Relaxed structures: P-3m1 MgI2(0001) on C2/c SrSiO3(10-1)

13 cells of MgI2(0001) on 2 of SrSiO3(10-1), with [2-750] along [010]; the film is strained by +0.9% and −5.0% in the plane and +1.4% along its normal. The learned potential PET-MAD placed the film on the substrate, for up to three pairs of terminations. DFT then relaxed up to 6 Å on each side of the interface, with the rest of the substrate held and the rest of the film rigid, and the same atoms of each slab alone.

The interface (78 I, 39 Mg, 144 O, 48 Si and 48 Sr atoms), relaxed in r2SCAN+rVV10:
357
Lattice="-14.2388 0 0 -7.1194 -13.0894 0 0 0 51.84" pbc="T T F"
O -18.706 -9.075 6.524
O -11.587 -9.075 6.524
O -13.34 -2.539 6.522
O -6.22 -2.539 6.522
Sr -19.761 -11.006 7.513
Sr -12.642 -11.006 7.513
Sr -12.271 -4.458 7.513
Sr -5.152 -4.458 7.513
Si -18.159 -8.253 7.739
Si -11.04 -8.253 7.739
Si -13.877 -1.709 7.738
Si -6.758 -1.709 7.738
O -16.5 -8.311 7.962
O -9.38 -8.311 7.962
O -8.417 -1.761 7.966
O -1.297 -1.761 7.966
O -11.391 -6.714 8.072
O -4.271 -6.714 8.072
O -13.519 -0.171 8.067
O -6.4 -0.171 8.067
O -14.754 -10.365 8.205
O -7.634 -10.365 8.205
O -10.158 -3.82 8.199
O -3.038 -3.82 8.199
Si -15.492 -9.172 8.947
Si -8.373 -9.172 8.947
Si -9.424 -2.628 8.946
Si -2.305 -2.628 8.946
Sr -15.905 -12.482 9.086
Sr -8.786 -12.482 9.086
O -18.759 -9.1 9.098
O -11.639 -9.1 9.098
Sr -16.134 -5.939 9.084
Sr -9.015 -5.939 9.084
O -13.276 -2.558 9.095
O -6.157 -2.558 9.095
O -18.433 -11.622 9.696
O -11.314 -11.622 9.696
O -13.6 -5.077 9.693
O -6.481 -5.077 9.693
O -14.731 -8.063 9.815
O -7.612 -8.063 9.815
O -10.189 -1.522 9.816
O -3.07 -1.522 9.816
O -16.455 -9.988 10.055
O -9.336 -9.988 10.055
O -15.58 -3.445 10.053
O -8.46 -3.445 10.053
Si -18.101 -10.137 10.209
Si -10.981 -10.137 10.209
Si -13.934 -3.593 10.207
Si -6.815 -3.593 10.207
Sr -12.579 -7.202 10.515
Sr -5.459 -7.202 10.515
Sr -12.34 -0.658 10.515
Sr -5.221 -0.658 10.515
O -14.881 -12.936 11.174
O -7.762 -12.936 11.174
O -17.157 -6.392 11.174
O -10.038 -6.392 11.174
O -18.464 -9.54 11.638
O -11.345 -9.54 11.638
O -13.573 -2.995 11.636
O -6.454 -2.995 11.636
Sr -15.957 -8.611 12.224
Sr -8.838 -8.611 12.224
Sr -8.961 -2.067 12.224
Sr -1.841 -2.067 12.224
Si -14.542 -12.214 12.55
Si -7.423 -12.214 12.55
Si -10.376 -5.669 12.55
Si -3.256 -5.669 12.55
O -20.006 -12.336 12.734
O -12.887 -12.336 12.734
O -12.031 -5.791 12.734
O -4.912 -5.791 12.734
O -14.915 -10.712 12.928
O -7.796 -10.712 12.928
O -13.779 -7.726 12.89
O -6.659 -7.726 12.89
O -10.003 -4.167 12.928
O -2.884 -4.167 12.928
O -11.139 -1.181 12.89
O -4.02 -1.181 12.89
Sr -19.578 -9.891 13.769
Sr -12.459 -9.891 13.769
O -16.857 -6.618 13.769
Si -13.047 -6.618 13.769
O -9.738 -6.618 13.769
Si -5.928 -6.618 13.769
Sr -12.459 -3.346 13.769
Sr -5.34 -3.346 13.769
Si -11.871 -0.074 13.769
O -8.061 -0.074 13.769
Si -4.751 -0.074 13.769
O -0.942 -0.074 13.769
O -18.258 -12.056 14.647
O -11.139 -12.056 14.647
O -17.122 -9.07 14.609
O -10.003 -9.07 14.609
O -13.779 -5.511 14.647
O -6.66 -5.511 14.647
O -14.915 -2.525 14.609
O -7.795 -2.525 14.609
O -12.031 -7.445 14.803
O -4.912 -7.445 14.803
O -12.887 -0.901 14.803
O -5.767 -0.901 14.803
Si -17.495 -7.567 14.988
Si -10.376 -7.567 14.988
Si -14.542 -1.023 14.988
Si -7.423 -1.023 14.988
Sr -16.08 -11.17 15.313
Sr -8.961 -11.17 15.313
Sr -15.957 -4.625 15.313
Sr -8.838 -4.625 15.313
O -13.582 -10.299 15.928
O -6.463 -10.299 15.928
O -11.336 -3.754 15.928
O -4.216 -3.754 15.928
O -17.142 -6.835 16.361
O -10.022 -6.835 16.361
O -7.776 -0.29 16.361
O -0.657 -0.29 16.361
Sr -19.517 -12.509 16.975
Sr -12.398 -12.509 16.975
Sr -12.52 -5.964 16.975
Sr -5.401 -5.964 16.975
Si -13.935 -9.567 17.301
Si -6.816 -9.567 17.301
Si -10.982 -3.022 17.301
Si -3.863 -3.022 17.301
O -15.591 -9.689 17.485
O -8.471 -9.689 17.485
O -9.327 -3.144 17.485
O -2.208 -3.144 17.485
O -17.339 -11.623 17.641
O -10.219 -11.623 17.641
O -14.699 -5.078 17.641
O -7.579 -5.078 17.641
O -13.563 -8.064 17.68
O -6.443 -8.064 17.68
O -11.355 -1.52 17.68
O -4.236 -1.52 17.68
Si -16.607 -10.516 18.52
O -13.297 -10.516 18.52
Si -9.488 -10.516 18.52
O -6.178 -10.516 18.52
Sr -16.019 -7.243 18.52
Sr -8.899 -7.243 18.52
Si -15.43 -3.971 18.52
O -11.621 -3.971 18.52
Si -8.311 -3.971 18.52
O -4.501 -3.971 18.52
Sr -8.899 -0.699 18.52
Sr -1.78 -0.699 18.52
O -20.682 -12.967 19.36
O -13.563 -12.967 19.36
O -17.339 -9.408 19.398
O -10.219 -9.408 19.398
O -11.355 -6.422 19.36
O -4.236 -6.422 19.36
O -14.699 -2.864 19.398
O -7.579 -2.864 19.398
O -15.591 -11.343 19.554
O -8.471 -11.343 19.554
O -16.446 -4.798 19.554
O -9.327 -4.798 19.554
Si -13.935 -11.465 19.739
Si -6.816 -11.465 19.739
Si -10.982 -4.92 19.739
Si -3.863 -4.92 19.739
Sr -12.401 -8.512 20.071
Sr -5.281 -8.51 20.076
Sr -12.517 -1.966 20.07
Sr -5.398 -1.967 20.079
O -14.905 -7.573 20.643
O -7.751 -7.57 20.628
O -2.925 -1.028 20.636
O -10.007 -1.032 20.651
O -13.592 -10.742 21.118
O -6.473 -10.742 21.118
O -11.323 -4.197 21.12
O -4.21 -4.199 21.118
Sr -16.143 -9.936 21.768
Sr -9.019 -9.942 21.761
Sr -15.904 -3.398 21.755
Sr -8.775 -3.378 21.772
Si -14.541 -6.985 22.076
Si -7.409 -6.981 22.067
Si -10.376 -0.438 22.083
Si -3.27 -0.441 22.076
O -12.896 -7.143 22.231
O -12.024 -0.584 22.23
O -5.765 -7.129 22.253
O -4.914 -0.597 22.259
O -13.764 -2.508 22.427
O -18.294 -9.074 22.488
O -11.16 -9.064 22.46
O -6.622 -2.538 22.516
O -17.161 -12.046 22.61
O -10.057 -12.046 22.597
O -14.867 -5.501 22.606
O -7.753 -5.499 22.586
Sr -19.694 -11.196 23.22
Sr -12.575 -11.203 23.216
O -15.2 -8.028 23.178
O -8.079 -8.03 23.157
Sr -12.359 -4.65 23.211
Sr -5.214 -4.656 23.231
O -9.728 -1.487 23.186
O -2.595 -1.482 23.169
Si -11.921 -7.955 23.332
Si -13.014 -1.403 23.312
Si -4.806 -7.956 23.358
Si -5.867 -1.415 23.376
O -11.192 -6.758 24.081
O -4.052 -6.775 24.109
O -2.854 -3.896 24.134
O -13.754 -0.213 24.06
O -6.619 -0.23 24.124
O -14.947 -10.424 24.163
O -7.831 -10.423 24.165
O -9.981 -3.859 24.218
O -12.932 -8.825 24.309
O -5.836 -8.802 24.336
O -12.014 -2.283 24.289
O -4.829 -2.252 24.358
Si -14.59 -8.891 24.508
Si -7.499 -8.884 24.508
Si -3.165 -2.359 24.508
Si -10.36 -2.322 24.525
Sr -15.851 -12.623 24.829
Sr -8.729 -12.638 24.791
Sr -16.186 -6.093 24.817
Sr -9.078 -6.087 24.76
O -15.119 -8.084 25.744
O -8.082 -8.081 25.725
O -2.55 -1.598 25.734
O -9.883 -1.466 25.751
I -15.911 -4.194 28.046
I -18.088 -12.209 28.116
I -14.275 -11.214 28.053
I -10.413 -10.226 28.073
I -13.134 -7.194 28.103
I -5.516 -5.179 28.072
I -12.051 -3.157 28.104
I -0.554 -0.129 28.128
I -6.576 -9.227 28.203
I -17.067 -8.207 28.165
I -9.339 -6.142 28.208
I -8.206 -2.174 28.207
I -4.457 -1.14 28.157
Mg -15.876 -12.915 29.83
Mg -12.057 -11.928 29.797
Mg -8.216 -10.875 29.847
Mg -14.819 -8.841 29.758
Mg -11.005 -7.867 29.837
Mg -7.091 -6.882 29.836
Mg -3.314 -5.885 29.804
Mg -13.674 -4.871 29.767
Mg -2.244 -1.814 29.764
Mg -12.583 -0.837 29.811
Mg -18.661 -9.877 29.888
Mg -9.877 -3.807 29.878
Mg -6.055 -2.805 29.878
I -14.268 -2.52 31.445
I -9.855 -12.577 31.509
I -16.413 -10.561 31.499
I -12.621 -9.581 31.466
I -8.791 -8.547 31.517
I -15.328 -6.53 31.489
I -11.512 -5.518 31.546
I -7.656 -4.546 31.548
I -3.819 -3.534 31.483
I -10.416 -1.487 31.545
I -20.261 -11.615 31.553
I -4.936 -7.52 31.58
I -6.58 -0.456 31.574
I -18.029 -12.289 35.086
I -14.196 -11.282 35.086
I -10.362 -10.275 35.086
I -6.529 -9.268 35.086
I -16.934 -8.261 35.086
I -13.1 -7.255 35.086
I -9.267 -6.248 35.086
I -5.434 -5.241 35.086
I -15.839 -4.234 35.086
I -12.005 -3.227 35.086
I -8.172 -2.22 35.086
I -4.338 -1.213 35.086
I -0.505 -0.206 35.086
Mg -15.832 -12.963 36.783
Mg -11.998 -11.956 36.783
Mg -8.165 -10.949 36.783
Mg -18.57 -9.942 36.783
Mg -14.736 -8.935 36.783
Mg -10.903 -7.928 36.783
Mg -7.069 -6.921 36.783
Mg -3.236 -5.914 36.783
Mg -13.641 -4.907 36.783
Mg -9.807 -3.901 36.783
Mg -5.974 -2.894 36.783
Mg -2.14 -1.887 36.783
Mg -12.546 -0.88 36.783
I -9.8 -12.63 38.475
I -20.206 -11.623 38.475
I -16.372 -10.617 38.475
I -12.539 -9.61 38.475
I -8.705 -8.603 38.475
I -4.872 -7.596 38.475
I -15.277 -6.589 38.475
I -11.443 -5.582 38.475
I -7.61 -4.575 38.475
I -3.776 -3.568 38.475
I -14.181 -2.562 38.475
I -10.348 -1.555 38.475
I -6.514 -0.548 38.475
I -17.994 -12.333 42
I -14.161 -11.326 42
I -10.327 -10.319 42
I -6.494 -9.312 42
I -16.899 -8.305 42
I -13.066 -7.298 42
I -9.232 -6.292 42
I -5.399 -5.285 42
I -15.804 -4.278 42
I -11.97 -3.271 42
I -8.137 -2.264 42
I -4.303 -1.257 42
I -0.47 -0.25 42
Mg -15.795 -13.01 43.689
Mg -11.961 -12.003 43.689
Mg -8.128 -10.996 43.689
Mg -18.533 -9.99 43.689
Mg -14.7 -8.983 43.689
Mg -10.866 -7.976 43.689
Mg -7.033 -6.969 43.689
Mg -17.438 -5.962 43.689
Mg -13.604 -4.955 43.689
Mg -9.771 -3.948 43.689
Mg -5.937 -2.941 43.689
Mg -2.104 -1.935 43.689
Mg -12.509 -0.928 43.689
I -9.76 -12.679 45.372
I -20.165 -11.672 45.372
I -16.331 -10.665 45.372
I -12.498 -9.658 45.372
I -8.664 -8.651 45.372
I -4.831 -7.644 45.372
I -15.236 -6.637 45.372
I -11.403 -5.63 45.372
I -7.569 -4.623 45.372
I -3.735 -3.617 45.372
I -14.141 -2.61 45.372
I -10.307 -1.603 45.372
I -6.474 -0.596 45.372

The strained slab of P-3m1 MgI2(0001) alone (78 I and 39 Mg atoms), relaxed in r2SCAN+rVV10:
117
Lattice="-14.2388 0 0 -7.1194 -13.0894 0 0 0 30.24" pbc="T T F"
I -18.119 -12.226 6.528
I -14.282 -11.22 6.53
I -10.448 -10.214 6.531
I -6.616 -9.204 6.528
I -17.019 -8.202 6.53
I -13.186 -7.192 6.53
I -9.351 -6.185 6.529
I -5.519 -5.179 6.53
I -15.924 -4.171 6.53
I -12.092 -3.164 6.53
I -8.257 -2.157 6.53
I -4.426 -1.151 6.528
I -0.593 -0.141 6.529
Mg -15.917 -12.903 8.216
Mg -12.082 -11.898 8.217
Mg -8.246 -10.887 8.219
Mg -18.655 -9.883 8.217
Mg -14.818 -8.877 8.218
Mg -10.984 -7.868 8.218
Mg -7.152 -6.862 8.217
Mg -3.317 -5.857 8.217
Mg -13.724 -4.849 8.219
Mg -9.89 -3.841 8.217
Mg -6.058 -2.835 8.217
Mg -2.225 -1.827 8.217
Mg -12.632 -0.82 8.217
I -9.879 -12.574 9.904
I -20.285 -11.57 9.907
I -16.455 -10.563 9.904
I -12.615 -9.557 9.905
I -8.785 -8.547 9.906
I -4.952 -7.543 9.904
I -15.356 -6.537 9.905
I -11.522 -5.527 9.907
I -7.69 -4.523 9.905
I -3.857 -3.516 9.904
I -14.264 -2.508 9.905
I -10.431 -1.501 9.905
I -6.597 -0.495 9.903
I -18.05 -12.285 13.427
I -14.217 -11.278 13.427
I -10.383 -10.271 13.427
I -6.55 -9.264 13.427
I -16.955 -8.257 13.427
I -13.121 -7.25 13.427
I -9.288 -6.243 13.427
I -5.454 -5.236 13.427
I -15.86 -4.23 13.427
I -12.026 -3.223 13.427
I -8.193 -2.216 13.427
I -4.359 -1.209 13.427
I -0.526 -0.202 13.427
Mg -15.852 -12.958 15.123
Mg -12.019 -11.951 15.123
Mg -8.185 -10.944 15.123
Mg -18.591 -9.938 15.123
Mg -14.757 -8.931 15.123
Mg -10.924 -7.924 15.123
Mg -7.09 -6.917 15.123
Mg -3.257 -5.91 15.123
Mg -13.662 -4.903 15.123
Mg -9.828 -3.896 15.123
Mg -5.995 -2.889 15.123
Mg -2.161 -1.883 15.123
Mg -12.567 -0.876 15.123
I -9.821 -12.626 16.816
I -20.227 -11.619 16.816
I -16.393 -10.612 16.816
I -12.559 -9.605 16.816
I -8.726 -8.598 16.816
I -4.892 -7.592 16.816
I -15.298 -6.585 16.816
I -11.464 -5.578 16.816
I -7.631 -4.571 16.816
I -3.797 -3.564 16.816
I -14.202 -2.557 16.816
I -10.369 -1.55 16.816
I -6.535 -0.543 16.816
I -18.015 -12.329 20.341
I -14.182 -11.322 20.341
I -10.348 -10.315 20.341
I -6.515 -9.308 20.341
I -16.92 -8.301 20.341
I -13.086 -7.294 20.341
I -9.253 -6.287 20.341
I -5.419 -5.28 20.341
I -15.825 -4.273 20.341
I -11.991 -3.267 20.341
I -8.158 -2.26 20.341
I -4.324 -1.253 20.341
I -0.491 -0.246 20.341
Mg -15.816 -13.006 22.029
Mg -11.982 -11.999 22.029
Mg -8.149 -10.992 22.029
Mg -18.554 -9.985 22.029
Mg -14.72 -8.978 22.029
Mg -10.887 -7.971 22.029
Mg -7.053 -6.965 22.029
Mg -17.459 -5.958 22.029
Mg -13.625 -4.951 22.029
Mg -9.792 -3.944 22.029
Mg -5.958 -2.937 22.029
Mg -2.125 -1.93 22.029
Mg -12.53 -0.923 22.029
I -9.78 -12.674 23.712
I -20.186 -11.667 23.712
I -16.352 -10.661 23.712
I -12.519 -9.654 23.712
I -8.685 -8.647 23.712
I -4.852 -7.64 23.712
I -15.257 -6.633 23.712
I -11.424 -5.626 23.712
I -7.59 -4.619 23.712
I -3.756 -3.612 23.712
I -14.162 -2.606 23.712
I -10.328 -1.599 23.712
I -6.495 -0.592 23.712
